Relaxed structures: P63/mmc TaS2(0001) on P312 SrGeTeO6(0001)

9 cells of TaS2(0001) on 4 of SrGeTeO6(0001), with [2-1-10] along [11-20]; the film is strained by +1.7% and +1.7% in the plane and −1.3% along its normal. The learned potential PET-MAD placed the film on the substrate, for up to three pairs of terminations. DFT then relaxed up to 6 Å on each side of the interface, with the rest of the substrate held and the rest of the film rigid, and the same atoms of each slab alone.

The interface (16 Ge, 96 O, 36 S, 16 Sr, 18 Ta and 16 Te atoms), relaxed in r2SCAN+rVV10:
198
Lattice="-10.1345 0 0 5.0672 -8.7767 0 0 0 46.08" pbc="T T F"
Sr -7.543 -4.412 6.807
Sr -10.077 -0.023 6.807
O -4.594 -4.415 7.932
O -7.127 -0.027 7.932
O -4.137 -7.067 8.005
O 1.003 -7.052 7.975
O -6.584 -6.139 7.962
O -1.534 -6.019 8.015
O 0.648 -4.414 8.036
O -6.67 -2.678 8.005
O -1.53 -2.663 7.975
O -9.118 -1.751 7.962
O -4.068 -1.63 8.015
O -1.886 -0.025 8.036
Te -2.498 -7.294 9.046
Te -5.031 -2.906 9.046
Te 2.508 -7.335 9.119
Ge -0.008 -5.891 9.059
Ge -5.048 -5.812 9.097
Te -0.026 -2.947 9.119
Ge -2.541 -1.503 9.059
Ge -7.582 -1.424 9.097
O -3.168 -8.772 10.149
O -3.498 -6.027 10.142
O -5.701 -4.383 10.149
O -6.032 -1.639 10.142
O -6.009 -7.082 10.156
O -0.917 -7.146 10.16
O 1.558 -6.034 10.181
O -0.601 -4.44 10.177
O -3.451 -2.758 10.16
O -8.542 -2.694 10.156
O -0.976 -1.645 10.181
O -3.134 -0.051 10.177
Sr -5.065 -8.768 11.797
Sr -7.599 -4.38 11.797
Sr -2.533 -4.398 11.795
Sr -5.067 -0.01 11.795
O -4.114 -7.1 13.419
O 0.953 -7.1 13.419
O -6.625 -6.052 13.419
O -1.558 -6.052 13.419
O -4.462 -4.401 13.419
O 0.605 -4.401 13.419
O -6.648 -2.712 13.419
O -1.58 -2.712 13.419
O -9.159 -1.664 13.419
O -4.092 -1.664 13.419
O -6.996 -0.013 13.419
O -1.929 -0.013 13.419
Te -2.534 -7.314 14.494
Te 2.534 -7.314 14.494
Ge -5.067 -5.851 14.494
Ge 0 -5.851 14.494
Te -5.067 -2.926 14.494
Te 0 -2.926 14.494
Ge -7.601 -1.463 14.494
Ge -2.534 -1.463 14.494
O -6.02 -7.1 15.569
O -0.953 -7.1 15.569
O -3.509 -6.052 15.569
O 1.558 -6.052 15.569
O -5.672 -4.401 15.569
O -0.605 -4.401 15.569
O -8.554 -2.712 15.569
O -3.487 -2.712 15.569
O -6.043 -1.664 15.569
O -0.976 -1.664 15.569
O -8.206 -0.013 15.569
O -3.139 -0.013 15.569
Sr -2.534 -4.388 17.192
Sr 2.534 -4.388 17.192
Sr -5.067 0 17.192
Sr 0 0 17.192
O -4.114 -7.1 18.816
O 0.953 -7.1 18.816
O -6.625 -6.052 18.816
O -1.558 -6.052 18.816
O -4.462 -4.401 18.816
O 0.605 -4.401 18.816
O -6.648 -2.712 18.816
O -1.58 -2.712 18.816
O -9.159 -1.664 18.816
O -4.092 -1.664 18.816
O -6.996 -0.013 18.816
O -1.929 -0.013 18.816
Te -2.534 -7.314 19.891
Te 2.534 -7.314 19.891
Ge -5.067 -5.851 19.891
Ge 0 -5.851 19.891
Te -5.067 -2.926 19.891
Te 0 -2.926 19.891
Ge -7.601 -1.463 19.891
Ge -2.534 -1.463 19.891
O -6.02 -7.1 20.966
O -0.953 -7.1 20.966
O -3.509 -6.052 20.966
O 1.558 -6.052 20.966
O -5.672 -4.401 20.966
O -0.605 -4.401 20.966
O -8.554 -2.712 20.966
O -3.487 -2.712 20.966
O -6.043 -1.664 20.966
O -0.976 -1.664 20.966
O -8.206 -0.013 20.966
O -3.139 -0.013 20.966
Sr -2.532 -4.39 22.594
Sr 2.519 -4.375 22.594
Sr -5.059 -0.002 22.591
Sr -0.001 -0.015 22.591
O 3.146 -8.773 24.211
O -4.151 -7.093 24.193
O 0.944 -7.114 24.228
O -1.559 -6.072 24.214
O -6.657 -5.997 24.228
O -4.457 -4.406 24.209
O -6.667 -2.714 24.233
O -1.569 -2.726 24.222
O -9.165 -1.655 24.226
O -4.075 -1.675 24.216
O -6.995 -0.035 24.194
O 0.613 -4.409 24.252
Te -2.574 -7.35 25.257
Te 2.546 -7.289 25.317
Ge 0.002 -5.853 25.296
Ge -5.102 -5.843 25.308
Te -5.081 -2.934 25.288
Te 0.019 -2.914 25.342
Ge -7.626 -1.47 25.329
Ge -2.495 -1.455 25.27
O -3.523 -6.068 26.33
O -3.114 -0.039 26.347
O -6.008 -7.095 26.36
O -1.021 -7.045 26.397
O 1.475 -6.156 26.44
O -5.576 -4.391 26.421
O -0.639 -4.424 26.369
O -8.528 -2.729 26.383
O -3.507 -2.643 26.397
O -1.018 -1.716 26.412
O -6.021 -1.627 26.352
O -8.162 -0.019 26.388
Sr 0.049 -8.692 27.646
Sr -2.627 -4.401 27.648
S 3.794 -6.64 30.085
S 2.092 -3.717 30.136
S 0.405 -0.788 30.125
S -2.94 -6.62 30.175
S 0.413 -6.627 30.181
S -4.625 -3.7 30.17
S -1.236 -3.692 30.228
S -6.341 -0.79 30.225
S -2.95 -0.789 30.155
Ta -3.044 -8.611 31.702
Ta 0.461 -8.577 31.735
Ta 3.814 -8.528 31.681
Ta -4.739 -5.697 31.681
Ta -1.271 -5.658 31.746
Ta 2.191 -5.661 31.684
Ta -6.384 -2.798 31.705
Ta -2.977 -2.697 31.736
Ta 0.481 -2.678 31.713
S -2.965 -6.631 33.211
S 0.443 -6.62 33.235
S -4.633 -3.726 33.216
S -1.243 -3.696 33.239
S -6.332 -0.785 33.203
S -2.921 -0.775 33.248
S 3.797 -6.643 33.268
S 2.098 -3.731 33.256
S 0.395 -0.777 33.263
S -4.594 -7.582 36.225
S -1.216 -7.582 36.225
S 2.162 -7.582 36.225
S -6.283 -4.656 36.225
S -2.905 -4.656 36.225
S 0.473 -4.656 36.225
S -7.972 -1.73 36.225
S -4.594 -1.73 36.225
S -1.216 -1.73 36.225
Ta -2.907 -8.559 37.752
Ta 0.471 -8.559 37.752
Ta 3.85 -8.559 37.752
Ta -4.596 -5.633 37.752
Ta -1.218 -5.633 37.752
Ta 2.161 -5.633 37.752
Ta -6.285 -2.707 37.752
Ta -2.907 -2.707 37.752
Ta 0.471 -2.707 37.752
S -4.595 -7.583 39.295
S -1.217 -7.583 39.295
S 2.161 -7.583 39.295
S -6.284 -4.658 39.295
S -2.906 -4.658 39.295
S 0.472 -4.658 39.295
S -7.973 -1.732 39.295
S -4.595 -1.732 39.295
S -1.217 -1.732 39.295

The strained slab of P63/mmc TaS2(0001) alone (36 S and 18 Ta atoms), relaxed in r2SCAN+rVV10:
54
Lattice="-10.1345 0 0 5.0672 -8.7767 0 0 0 22.4" pbc="T T F"
S -2.959 -6.639 6.639
S 0.419 -6.639 6.639
S 3.797 -6.639 6.639
S -4.648 -3.713 6.639
S -1.27 -3.713 6.639
S 2.108 -3.713 6.639
S -6.338 -0.788 6.639
S -2.959 -0.788 6.639
S 0.419 -0.788 6.639
Ta -2.975 -8.582 8.179
Ta 0.404 -8.582 8.179
Ta 3.782 -8.582 8.179
Ta -4.664 -5.656 8.179
Ta -1.286 -5.656 8.179
Ta 2.093 -5.656 8.179
Ta -6.353 -2.731 8.179
Ta -2.975 -2.731 8.179
Ta 0.404 -2.731 8.179
S -2.963 -6.639 9.711
S 0.415 -6.639 9.711
S 3.794 -6.639 9.711
S -4.652 -3.713 9.711
S -1.274 -3.713 9.711
S 2.104 -3.713 9.711
S -6.341 -0.788 9.711
S -2.963 -0.788 9.711
S 0.415 -0.788 9.711
S -4.674 -7.598 12.686
S -1.296 -7.598 12.686
S 2.083 -7.598 12.686
S -6.363 -4.673 12.686
S -2.985 -4.673 12.686
S 0.394 -4.673 12.686
S -8.052 -1.747 12.686
S -4.674 -1.747 12.686
S -1.296 -1.747 12.686
Ta -2.986 -8.575 14.212
Ta 0.392 -8.575 14.212
Ta 3.77 -8.575 14.212
Ta -4.676 -5.649 14.212
Ta -1.297 -5.649 14.212
Ta 2.081 -5.649 14.212
Ta -6.365 -2.724 14.212
Ta -2.986 -2.724 14.212
Ta 0.392 -2.724 14.212
S -4.675 -7.6 15.756
S -1.297 -7.6 15.756
S 2.081 -7.6 15.756
S -6.364 -4.674 15.756
S -2.986 -4.674 15.756
S 0.392 -4.674 15.756
S -8.053 -1.749 15.756
S -4.675 -1.749 15.756
S -1.297 -1.749 15.756
